Relaxed crystal structures

Fe2SnS4 (Cmmm), relaxed in r2SCAN:
{"group": "Cmmm", "cell": {"a": 7.36, "b": 10.161, "c": 3.905}, "sites": [["Fe", "4i", 0, 0.1349, 0], ["Sn", "2c", 0.5, 0, 0.5], ["S", "4g", 0.2521, 0, 0], ["S", "4j", 0, 0.2425, 0.5]]}

Na3FeSnS5 (C222), relaxed in r2SCAN:
{"group": "C222", "cell": {"a": 5.523, "b": 30.92, "c": 5.985}, "sites": [["Fe", "2a", 0, 0, 0], ["Fe", "2c", 0.5, 0, 0.5], ["Na", "4g", 0, 0.5965, 0], ["Na", "4h", 0, 0.0938, 0.5], ["Sn", "4g", 0, 0.198, 0], ["Na", "4h", 0, 0.7008, 0.5], ["S", "8l", 0.2522, 0.0355, 0.249], ["S", "8l", 0.2235, 0.1541, 0.7591], ["S", "4k", 0.25, 0.25, 0.2143]]}

Cu3FeSnS5 (C222), relaxed in r2SCAN:
{"group": "C222", "cell": {"a": 5.36, "b": 26.689, "c": 5.359}, "sites": [["Fe", "2a", 0, 0, 0], ["Fe", "2c", 0.5, 0, 0.5], ["Cu", "4g", 0, 0.5948, 0], ["Cu", "4h", 0, 0.094, 0.5], ["Sn", "4g", 0, 0.1922, 0], ["Cu", "4h", 0, 0.6966, 0.5], ["S", "8l", 0.2504, 0.0472, 0.2494], ["S", "8l", 0.2647, 0.1435, 0.7331], ["S", "4k", 0.25, 0.25, 0.2723]]}
